Relaxed crystal structures

BeNiAl4O8 (P63mc), relaxed in r2SCAN+U:
{"group": "P6_3mc", "cell": {"a": 5.63, "c": 8.986}, "sites": [["Al", "6c", 0.1655, 0.8345, 0.25], ["Al", "2b", "1/3", "2/3", 0.9309], ["Ni", "2b", "1/3", "2/3", 0.5281], ["Be", "2a", 0, 0, 0.5399], ["O", "2a", 0, 0, 0.3649], ["O", "2b", "1/3", "2/3", 0.1336], ["O", "6c", 0.4935, 0.5065, 0.365], ["O", "6c", 0.1476, 0.8524, 0.63]]}

BeNiAl3BO8 (Pmc21), relaxed in r2SCAN+U:
{"group": "Pmc2_1", "cell": {"a": 5.542, "b": 4.404, "c": 9.576}, "sites": [["Al", "4c", 0.253, 0.7485, 0], ["Ni", "2a", 0, 0.7359, 0.2746], ["Al", "2b", 0.5, 0.7396, 0.7319], ["B", "2a", 0, 0.1733, 0.0899], ["Be", "2b", 0.5, 0.325, 0.9103], ["O", "2a", 0, 0.5008, 0.0807], ["O", "2a", 0, 0.0076, 0.9505], ["O", "4c", 0.2243, 0.0339, 0.1546], ["O", "2b", 0.5, 0.9739, 0.9099], ["O", "2b", 0.5, 0.5085, 0.0731], ["O", "4c", 0.2772, 0.5081, 0.8418]]}

Be2NiAl2GeO8 (P21/m), relaxed in r2SCAN+U:
{"group": "P2_1/m", "cell": {"a": 9.611, "b": 5.559, "c": 4.482, "beta": 90.56}, "sites": [["Al", "2a", 0, 0, 0], ["Al", "2d", 0.5, 0, 0.5], ["Ni", "2e", 0.2716, 0.25, 0.9967], ["Ge", "2e", 0.7727, 0.25, 0.5025], ["Be", "2e", 0.0923, 0.25, 0.4446], ["Be", "2e", 0.5901, 0.25, 0.0802], ["O", "2e", 0.0809, 0.25, 0.7908], ["O", "2e", 0.5904, 0.25, 0.7289], ["O", "2e", 0.4409, 0.25, 0.2537], ["O", "2e", 0.9328, 0.25, 0.2536], ["O", "4f", 0.1551, 0.0076, 0.2747], ["O", "4f", 0.6649, 0.028, 0.2643]]}

Be2NiAl2GeO8 (P21/c), relaxed in r2SCAN+U:
{"group": "P2_1/n", "cell": {"a": 4.47, "b": 9.559, "c": 5.584, "beta": 88.39}, "sites": [["Ni", "2a", 0, 0, 0], ["Ge", "2d", 0, 0, 0.5], ["Al", "4e", 0.9961, 0.2731, 0.2499], ["Be", "4e", 0.4365, 0.0953, 0.2482], ["O", "4e", 0.7871, 0.0972, 0.2662], ["O", "4e", 0.2246, 0.4363, 0.2394], ["O", "4e", 0.2753, 0.1725, 0.0287], ["O", "4e", 0.2559, 0.1613, 0.4904]]}

Be2NiAl2GeO8 (Pmc21), relaxed in r2SCAN+U:
{"group": "Pmc2_1", "cell": {"a": 5.571, "b": 4.486, "c": 9.591}, "sites": [["Al", "4c", 0.2465, 0.7611, 0], ["Ni", "2a", 0, 0.7421, 0.272], ["Ge", "2b", 0.5, 0.7499, 0.7279], ["Be", "2a", 0, 0.1929, 0.0901], ["Be", "2b", 0.5, 0.3287, 0.9101], ["O", "2a", 0, 0.5389, 0.0803], ["O", "2a", 0, 0.0072, 0.9422], ["O", "4c", 0.2461, 0.0263, 0.1576], ["O", "2b", 0.5, 0.9777, 0.9107], ["O", "2b", 0.5, 0.5053, 0.069], ["O", "4c", 0.2806, 0.5144, 0.8388]]}

Be2NiMnAl2O8 (P21/m), relaxed in r2SCAN+U:
{"group": "P2_1/m", "cell": {"a": 9.591, "b": 5.574, "c": 4.472, "beta": 90.3}, "sites": [["Al", "2a", 0, 0, 0], ["Al", "2d", 0.5, 0, 0.5], ["Ni", "2e", 0.2697, 0.25, 0.9992], ["Mn", "2e", 0.7699, 0.25, 0.502], ["Be", "2e", 0.091, 0.25, 0.4443], ["Be", "2e", 0.5917, 0.25, 0.0797], ["O", "2e", 0.0808, 0.25, 0.7912], ["O", "2e", 0.5904, 0.25, 0.7265], ["O", "2e", 0.4413, 0.25, 0.2529], ["O", "2e", 0.9319, 0.25, 0.2544], ["O", "4f", 0.1547, 0.0105, 0.2732], ["O", "4f", 0.6638, 0.0262, 0.2614]]}

NiAl5O9 (Cc), relaxed in r2SCAN+U:
{"group": "Cc", "cell": {"a": 8.293, "b": 14.321, "c": 5.179, "beta": 122.9}, "sites": [["Ni", "4a", 0.35, 0.0843, 0.05], ["Al", "4a", 0.3526, 0.4181, 0.0576], ["Al", "4a", 0.3548, 0.7487, 0.058], ["Al", "4a", 0.6478, 0.0837, 0.9449], ["Al", "4a", 0.6524, 0.4156, 0.9531], ["Al", "4a", 0.6542, 0.7511, 0.9498], ["O", "4a", 0.4062, 0.1356, 0.7377], ["O", "4a", 0.4072, 0.4675, 0.7561], ["O", "4a", 0.4068, 0.7982, 0.7511], ["O", "4a", 0.0965, 0.1366, 0.7505], ["O", "4a", 0.1048, 0.4692, 0.752], ["O", "4a", 0.1002, 0.8014, 0.7518], ["O", "4a", 0.253, 0.6477, 0.7521], ["O", "4a", 0.2478, 0.9855, 0.7642], ["O", "4a", 0.2529, 0.3149, 0.7518]]}

NiAl4GeO9 (Cc), relaxed in r2SCAN+U:
{"group": "Cc", "cell": {"a": 8.369, "b": 14.488, "c": 5.18, "beta": 122.31}, "sites": [["Ni", "4a", 0.354, 0.0865, 0.062], ["Al", "4a", 0.3396, 0.4169, 0.0376], ["Al", "4a", 0.3445, 0.7464, 0.0318], ["Al", "4a", 0.6351, 0.0831, 0.9231], ["Ge", "4a", 0.6443, 0.4169, 0.9451], ["Al", "4a", 0.6433, 0.7496, 0.9228], ["O", "4a", 0.3934, 0.1363, 0.7161], ["O", "4a", 0.4042, 0.468, 0.7442], ["O", "4a", 0.3969, 0.7898, 0.7402], ["O", "4a", 0.0787, 0.1368, 0.7184], ["O", "4a", 0.1082, 0.4708, 0.7415], ["O", "4a", 0.0901, 0.8036, 0.737], ["O", "4a", 0.2372, 0.6465, 0.7302], ["O", "4a", 0.2367, 0.9821, 0.7477], ["O", "4a", 0.2377, 0.3154, 0.7226]]}

Be2NiMnAl2O8 (P21/c), relaxed in r2SCAN+U:
{"group": "P2_1/n", "cell": {"a": 4.474, "b": 9.575, "c": 5.551, "beta": 88.4}, "sites": [["Ni", "2a", 0, 0, 0], ["Mn", "2d", 0, 0, 0.5], ["Al", "4e", 0.9949, 0.2722, 0.252], ["Be", "4e", 0.4342, 0.0946, 0.2501], ["O", "4e", 0.7849, 0.0984, 0.2654], ["O", "4e", 0.2199, 0.4363, 0.2401], ["O", "4e", 0.2727, 0.1718, 0.0288], ["O", "4e", 0.2545, 0.1627, 0.4895]]}

NiAl4GeO9 (P-1), relaxed in r2SCAN+U:
{"group": "P-1", "cell": {"a": 8.361, "b": 8.344, "c": 5.203, "alpha": 105.5, "beta": 105.63, "gamma": 119.88}, "sites": [["Al", "2i", 0.3439, 0.3449, 0.0539], ["Ni", "2i", 0.0233, 0.6897, 0.0651], ["Al", "2i", 0.6924, 0.0242, 0.0574], ["Al", "2i", 0.1465, 0.1382, 0.4445], ["Ge", "2i", 0.8143, 0.4855, 0.4527], ["Al", "2i", 0.4866, 0.8224, 0.4451], ["O", "2i", 0.3574, 0.4593, 0.7557], ["O", "2i", 0.0119, 0.7881, 0.7318], ["O", "2i", 0.6683, 0.1091, 0.7492], ["O", "2i", 0.0581, 0.1456, 0.7496], ["O", "2i", 0.6989, 0.4712, 0.7315], ["O", "2i", 0.374, 0.8102, 0.746], ["O", "2i", 0.3522, 0.145, 0.7502], ["O", "2i", 0.0209, 0.4843, 0.7321], ["O", "2i", 0.6894, 0.8199, 0.7525]]}

NiMnAl4O9 (Cc), relaxed in r2SCAN+U:
{"group": "Cc", "cell": {"a": 8.359, "b": 14.48, "c": 5.177, "beta": 122.34}, "sites": [["Ni", "4a", 0.352, 0.0862, 0.056], ["Al", "4a", 0.3408, 0.4169, 0.0355], ["Al", "4a", 0.3443, 0.7469, 0.0307], ["Al", "4a", 0.6367, 0.083, 0.9223], ["Mn", "4a", 0.6463, 0.4172, 0.9504], ["Al", "4a", 0.6441, 0.7504, 0.9233], ["O", "4a", 0.396, 0.1367, 0.7174], ["O", "4a", 0.4031, 0.4681, 0.7416], ["O", "4a", 0.3974, 0.7903, 0.7384], ["O", "4a", 0.0793, 0.137, 0.7202], ["O", "4a", 0.1075, 0.4708, 0.7389], ["O", "4a", 0.091, 0.8027, 0.7357], ["O", "4a", 0.2383, 0.6464, 0.7288], ["O", "4a", 0.2363, 0.982, 0.7429], ["O", "4a", 0.2387, 0.3154, 0.7223]]}

BeNiAl4O8 (R-3m), relaxed in r2SCAN+U:
{"group": "R-3m", "cell": {"a": 5.631, "c": 27.019}, "sites": [["Al", "9e", 0.5, 0, 0], ["Al", "9d", 0.5, 0, 0.5], ["Al", "6c", 0, 0, 0.0613], ["Ni", "6c", 0, 0, 0.4273], ["Be", "6c", 0, 0, 0.2366], ["O", "6c", 0, 0, 0.1268], ["O", "6c", 0, 0, 0.2967], ["O", "18h", 0.1729, 0.8271, 0.039], ["O", "18h", 0.5197, 0.4803, 0.1271]]}

BeNiAl4O8 (Cmc21), relaxed in r2SCAN+U:
{"group": "Cmc2_1", "cell": {"a": 5.563, "b": 9.708, "c": 9.036}, "sites": [["Ni", "4a", 0, 0.1668, 0.25], ["Al", "8b", 0.2497, 0.9168, 0.2487], ["Al", "4a", 0, 0.3312, 0.9382], ["Al", "4a", 0, 0.3361, 0.5248], ["Be", "4a", 0, -0.0039, 0.5332], ["O", "4a", 0, 0.9913, 0.3606], ["O", "4a", 0, 0.3415, 0.135], ["O", "4a", 0, 0.4939, 0.3692], ["O", "8b", 0.24, 0.2639, 0.3834], ["O", "4a", 0, 0.1585, 0.6257], ["O", "8b", 0.2419, 0.9311, 0.6175]]}
